Relaxed point defects in Ba2TiO4 (P21/c)

Each is one defect in a periodic cell, named by the atoms that it adds and removes. Nearby atoms may have rearranged, and its site needn't be the most stable one. Unless it was free, the lattice is the bulk crystal's, which may come from another functional.

One O vacancy (Ba16O31Ti8), loosely relaxed in r2SCAN:
55
Lattice="6.1478 -7.6821 0.0352 6.1478 7.6821 0.0352 0.6161 0 10.5391" pbc="T T T"
O 7.501 -3.943 0.719
O 7.5 3.74 0.703
Ba 1.499 1.165 0.754
Ba 7.622 1.171 0.81
O 4.193 1.365 0.754
O 10.297 1.362 0.755
Ti 7.802 -2.176 0.881
Ti 7.816 5.505 0.856
O 6.283 6.326 1.426
O 6.266 -1.373 1.464
O 3.077 -1.859 1.936
O 9.212 -1.858 1.99
Ba 4.918 -3.878 2.075
Ba 4.912 3.82 2.066
Ba 10.782 -0.038 3.136
Ba 4.651 -0.036 3.167
O 6.483 -5.747 3.274
O 6.496 1.96 3.288
O 3.275 2.5 3.785
O 9.439 2.496 3.848
Ti 1.754 1.654 4.35
Ti 7.906 1.675 4.412
Ba 8.073 5.03 4.445
O 5.387 5.247 4.447
Ba 8.087 -2.664 4.478
O 5.402 -2.504 4.473
O 2.148 -0.093 4.516
O 8.289 -0.076 4.607
O 7.568 -5.277 6.026
Ba 4.892 -5.124 6.041
O 4.815 0.001 5.98
O 7.545 2.415 6.043
Ba 4.857 2.563 6.037
Ti 5.06 -1.774 6.117
Ti 5.076 5.844 6.147
O 3.512 -2.587 6.657
O 9.614 -2.482 6.735
O 6.451 -2.107 7.241
Ba 2.17 -0.029 7.324
O 6.477 5.713 7.291
Ba 8.199 -0.036 7.387
Ba 8.034 3.811 8.436
Ba 8.044 -3.877 8.461
O 3.738 1.793 8.532
O 9.907 1.789 8.492
O 6.687 -6.332 9.087
O 6.68 1.347 9.098
Ti 5.124 -5.551 9.631
O 2.629 -1.425 9.725
Ba 5.303 -1.227 9.736
Ba 11.42 -1.209 9.734
Ti 5.128 2.134 9.659
O 5.402 -3.786 9.835
O 8.717 -1.412 9.781
O 5.393 3.904 9.828

One O vacancy (Ba16O31Ti8, charge -2, atomic moments summing to 1.1 μB), loosely relaxed in r2SCAN:
55
Lattice="6.1478 -7.6821 0.0352 6.1478 7.6821 0.0352 0.6161 0 10.5391" pbc="T T T"
O 7.482 -3.914 0.734
O 7.484 3.767 0.727
Ba 1.463 1.19 0.782
Ba 7.633 1.211 0.833
O 4.157 1.403 0.797
O 10.31 1.421 0.848
Ti 7.776 -2.148 0.91
Ti 7.815 5.53 0.905
O 6.241 -1.331 1.47
O 6.301 6.348 1.5
O 3.086 -1.846 1.973
O 9.166 -1.835 2.035
Ba 4.887 3.884 2.116
Ba 4.912 -3.847 2.198
O 6.53 -5.765 3.225
Ba 10.776 -0.054 3.227
Ba 4.699 0.003 3.233
O 6.501 2.062 3.273
O 3.255 2.529 3.811
O 9.441 2.478 3.907
Ti 1.738 1.614 4.386
Ti 7.867 1.71 4.439
O 5.403 -2.429 4.511
O 2.312 -0.092 4.481
O 5.291 5.226 4.493
Ba 8.12 -2.675 4.578
O 8.074 -0.064 4.58
Ba 7.981 5.069 4.561
O 4.85 0.05 6.031
O 7.675 -5.179 6.051
O 7.501 2.463 6.073
Ba 4.793 2.687 6.062
Ba 4.958 -5.382 6.191
Ti 5.034 -1.742 6.17
Ti 11.174 -1.636 6.242
O 3.446 -2.448 6.724
O 9.588 -2.475 6.791
O 6.509 5.629 7.249
O 6.397 -2.063 7.342
Ba 2.119 -0.01 7.33
Ba 8.179 -0.027 7.399
Ba 8.012 -3.834 8.474
Ba 8.025 3.855 8.457
O 3.704 1.834 8.591
O 9.82 1.852 8.677
O 6.631 -6.243 9.107
O 6.653 1.385 9.159
Ti 5.088 -5.476 9.733
Ba 11.399 -1.167 9.672
Ti 5.1 2.18 9.706
O 2.604 -1.365 9.781
O 8.707 -1.373 9.82
Ba 5.271 -1.169 9.76
O 5.36 -3.713 9.949
O 5.37 3.951 9.857

One O vacancy (Ba16O31Ti8, charge -1, atomic moments summing to 0.6 μB), loosely relaxed in r2SCAN:
55
Lattice="6.1478 -7.6821 0.0352 6.1478 7.6821 0.0352 0.6161 0 10.5391" pbc="T T T"
O 7.511 -3.951 0.707
Ba 1.492 1.16 0.74
O 7.504 3.733 0.701
Ba 7.645 1.173 0.808
O 4.183 1.367 0.758
O 10.317 1.381 0.784
Ti 7.796 -2.184 0.874
Ti 7.826 5.498 0.854
O 6.259 -1.37 1.441
O 6.304 6.32 1.435
O 3.084 -1.869 1.933
O 9.198 -1.857 1.982
Ba 4.921 -3.877 2.116
Ba 4.909 3.837 2.07
O 6.512 -5.773 3.217
Ba 10.797 -0.08 3.17
Ba 4.671 -0.039 3.17
O 6.509 1.975 3.283
O 3.268 2.491 3.766
O 9.445 2.494 3.872
Ti 1.753 1.621 4.33
Ti 7.907 1.677 4.424
O 5.299 5.192 4.447
Ba 8.118 -2.686 4.5
O 5.419 -2.476 4.456
O 2.233 -0.108 4.454
Ba 7.999 5.038 4.463
O 8.272 -0.079 4.604
O 7.598 -5.283 6.009
O 4.819 0.008 5.984
Ba 4.835 2.625 6.013
Ba 4.923 -5.199 6.107
Ti 5.048 -1.776 6.107
O 7.531 2.42 6.05
Ti 11.21 -1.716 6.213
O 3.478 -2.549 6.641
O 9.582 -2.542 6.695
O 6.419 -2.124 7.256
Ba 2.17 -0.028 7.306
O 6.502 5.686 7.27
Ba 8.216 -0.072 7.387
Ba 8.056 -3.873 8.443
Ba 8.027 3.812 8.428
O 3.742 1.794 8.539
O 9.868 1.828 8.569
O 6.669 -6.311 9.072
O 6.686 1.349 9.123
Ti 5.121 -5.526 9.663
O 2.633 -1.419 9.724
Ba 5.307 -1.212 9.72
Ba 11.411 -1.198 9.695
Ti 5.131 2.139 9.667
O 8.718 -1.417 9.777
O 5.395 3.911 9.822
O 5.413 -3.764 9.873

One O vacancy (Ba16O31Ti8, charge -4), loosely relaxed in r2SCAN:
55
Lattice="6.1478 -7.6821 0.0352 6.1478 7.6821 0.0352 0.6161 0 10.5391" pbc="T T T"
O 7.478 -3.935 0.713
O 7.526 3.742 0.696
Ba 1.469 1.171 0.815
Ba 7.676 1.21 0.811
O 4.161 1.428 0.796
Ti 7.762 -2.161 0.885
O 10.367 1.472 0.925
Ti 7.847 5.503 0.91
O 6.237 -1.318 1.414
O 6.424 6.286 1.715
O 3.199 -1.837 1.842
O 9.132 -1.824 2.018
Ba 4.862 3.909 2.111
Ba 4.926 -3.842 2.261
O 6.566 -5.788 3.202
Ba 4.812 0.04 3.241
Ba 10.756 -0.036 3.226
O 6.529 2.197 3.257
O 3.269 2.569 3.815
O 9.456 2.467 3.922
O 2.452 -0.121 4.311
Ti 1.749 1.541 4.379
Ti 7.859 1.75 4.437
O 5.475 -2.377 4.497
O 7.885 -0.043 4.465
O 5.097 5.215 4.493
Ba 8.193 -2.679 4.59
Ba 7.817 5.187 4.553
O 7.804 -5.188 6.071
O 4.844 0.056 6.057
O 7.465 2.462 6.087
Ba 4.72 2.728 6.054
Ti 5.03 -1.741 6.157
Ba 5.041 -5.684 6.305
Ti 11.145 -1.603 6.267
O 3.426 -2.436 6.676
O 9.6 -2.465 6.888
O 6.525 5.557 7.169
Ba 2.145 -0.038 7.315
O 6.373 -2.024 7.373
Ba 8.155 -0.028 7.372
Ba 8.051 3.849 8.421
Ba 7.942 -3.861 8.451
O 3.685 1.842 8.618
O 9.762 1.764 8.853
O 6.607 -6.27 9.122
O 6.646 1.379 9.159
Ba 11.354 -1.138 9.561
Ti 5.107 2.199 9.7
Ti 5.091 -5.459 9.788
O 8.701 -1.384 9.798
O 2.503 -1.346 9.775
Ba 5.226 -1.156 9.787
O 5.399 3.973 9.836
O 5.34 -3.685 9.965

One O vacancy (Ba16O31Ti8, charge -3, atomic moments summing to 0.5 μB), loosely relaxed in r2SCAN:
55
Lattice="6.1478 -7.6821 0.0352 6.1478 7.6821 0.0352 0.6161 0 10.5391" pbc="T T T"
O 7.472 -3.923 0.721
O 7.522 3.747 0.692
Ba 1.457 1.176 0.796
Ba 7.663 1.201 0.807
O 4.149 1.416 0.807
Ti 7.775 -2.155 0.902
O 10.366 1.431 0.888
Ti 7.827 5.51 0.893
O 6.242 -1.322 1.434
O 6.345 6.298 1.597
O 3.152 -1.836 1.869
O 9.15 -1.836 2.04
Ba 4.867 3.883 2.122
Ba 4.921 -3.847 2.238
O 6.555 -5.782 3.191
Ba 4.781 0.028 3.233
O 6.545 2.129 3.238
Ba 10.76 -0.038 3.263
O 3.275 2.556 3.83
O 9.477 2.453 3.94
O 2.439 -0.12 4.321
Ti 1.738 1.546 4.372
Ti 7.869 1.742 4.446
O 5.443 -2.393 4.493
O 5.168 5.196 4.515
Ba 7.88 5.153 4.543
Ba 8.169 -2.7 4.609
O 7.974 -0.041 4.571
O 7.801 -5.161 6.066
O 4.857 0.049 6.056
O 7.461 2.479 6.078
Ba 4.725 2.708 6.062
Ti 5.025 -1.748 6.157
Ba 5.056 -5.511 6.258
Ti 11.16 -1.61 6.254
O 3.409 -2.422 6.67
O 9.592 -2.435 6.87
O 6.506 5.62 7.248
Ba 2.139 -0.009 7.302
O 6.357 -2.069 7.368
Ba 8.138 -0.029 7.384
Ba 8.038 3.848 8.416
Ba 7.982 -3.836 8.462
O 3.68 1.839 8.626
O 9.776 1.79 8.783
O 6.589 -6.237 9.061
O 6.637 1.375 9.17
Ba 11.39 -1.162 9.617
Ti 5.096 2.188 9.715
Ti 5.078 -5.472 9.764
O 2.534 -1.357 9.765
O 8.72 -1.377 9.819
Ba 5.234 -1.16 9.776
O 5.385 3.958 9.858
O 5.324 -3.702 9.95
